Relaxed structures from a DFT study of the reaction C5HF6O2* + H* → Hhfac at a full inhibitor layer of hexafluoroacetylacetone (enol) (bound by Hhfac + OH* → C5HO2F6* + H2O; 0.7 per nm²) on methylated amorphous SiO2 (a model of SiOCH), with 2.8 Si-CH3 and 1.4 OH per nm²

They can include metastable forms and reference structures, such as a clean host or a free molecule. Learned potentials proposed many of the starting structures, and made any amorphous part.

A slab (C4H18O55Si29), relaxed in r2SCAN+rVV10 with the first 34 atoms held:
106
Lattice="12.0481 0 0 -0.1842 12.0409 0 0 0 30" pbc="T T F"
H 6.495 8.504 6
H 1.397 2.37 6.221
H 5.891 4.253 6.189
H 11.44 11.547 6.235
O 0.269 11.591 6.618
O 0.771 2.226 6.933
O 8.161 3.645 7.092
H 10.633 4.226 7.212
Si 6.606 3.958 7.436
Si 6.571 8.685 7.449
Si 0.771 0.764 7.654
O 7.192 10.182 7.744
H 2.94 4.14 7.884
Si 9.444 3.98 8.027
O 5.941 2.668 8.148
O 7.549 7.546 8.092
O 5.076 8.57 8.086
O 2.237 0.405 8.21
O 6.488 5.182 8.481
O 9.145 0.083 8.704
O 11.695 0.874 8.784
O 9.067 5.368 8.81
O 3.884 10.753 8.875
O 9.703 2.679 8.951
Si 7.654 6.183 8.968
Si 7.948 10.878 9.001
Si 3.326 0.06 9.346
Si 10.2 1.178 9.301
Si 4.285 9.267 9.312
O 8.806 9.659 9.647
O 2.968 8.441 9.835
O 6.863 11.426 10.101
O 5.329 9.28 10.562
O 2.308 11.819 10.685
Si 3.104 4.291 9.337
O 3.168 5.885 9.47
O 4.467 1.143 9.63
Si 5.39 2.45 9.651
O 4.459 3.705 10.026
O 1.87 3.612 10.144
O 7.301 6.438 10.516
Si 2.873 7.014 10.559
O 6.623 2.305 10.705
O 10.342 1.16 10.891
O 1.387 6.727 11.145
Si 9.132 9.421 11.224
O 11.736 3.377 11.478
O 10.6 9.999 11.497
O 8.966 3.239 11.635
Si 1.317 3.352 11.644
O 4.089 7.076 11.638
Si 7.079 11.491 11.73
Si 10.428 2.52 11.791
O 8.978 7.918 11.752
Si 7.579 2.466 11.991
Si 7.656 6.987 11.997
Si 4.979 8.415 11.95
Si 1.909 0.287 12.103
O 8.07 10.294 12.092
O 1.884 1.925 12.191
O 8.196 0.821 12.31
O 0.193 11.864 12.275
O 6.403 7.904 12.527
O 1.708 4.607 12.617
Si 1.102 6.139 12.637
O 5.817 11.556 12.697
Si 11.275 10.693 12.786
O 4.077 9.32 12.937
O 7.973 5.81 13.021
O 11.632 6.074 13.189
O 2.57 11.559 13.232
O 10.512 1.936 13.29
O 6.829 2.848 13.313
O 0.033 9.527 13.535
O 1.796 7.288 13.565
Si 9.471 0.777 13.692
O 10.077 11.411 13.684
Si 3.306 10.313 13.977
Si 0.997 8.492 14.352
Si 5.837 11.639 14.418
Si 8.294 5.428 14.61
H 6.804 9.433 14.706
O 8.445 3.841 14.811
Si 11.291 6.234 14.817
H 8.123 10.588 14.816
O 6.157 1.11 14.852
O 8.612 1.27 14.911
Si 7.33 2.438 14.93
O 2.219 9.451 14.851
O 4.409 11.002 14.908
O 9.69 6.239 14.962
C 7.078 10.429 15.062
O -0.046 7.669 15.296
H 11.589 3.9 15.437
H 5.982 5.79 15.365
H 6.926 7.279 15.444
H 1.07 4.781 15.621
C 6.959 6.203 15.623
C -0.012 4.843 15.759
H 6.991 10.43 16.152
H 5.673 3.415 16.446
C 6.652 2.949 16.589
H 7.119 6.046 16.691
H 11.841 4.958 16.827
H 7.29 3.647 17.125
H 6.477 2.062 17.198

A molecule (C5F6H2O2), relaxed in r2SCAN+rVV10:
15
C5F6H2O2
H -0.111 1.24 -1.529
O -0.161 1.896 -0.754
C -0.081 1.159 0.319
C 0.043 -0.202 0.31
C 0.083 -0.84 -0.963
O 0.02 -0.239 -2.042
C 0.168 -2.377 -1.022
F 0.974 -2.772 -2.004
F -1.056 -2.88 -1.251
F 0.618 -2.897 0.13
C -0.138 1.973 1.598
F -1.29 2.651 1.667
F -0.046 1.191 2.678
F 0.867 2.856 1.633
H 0.109 -0.759 1.229
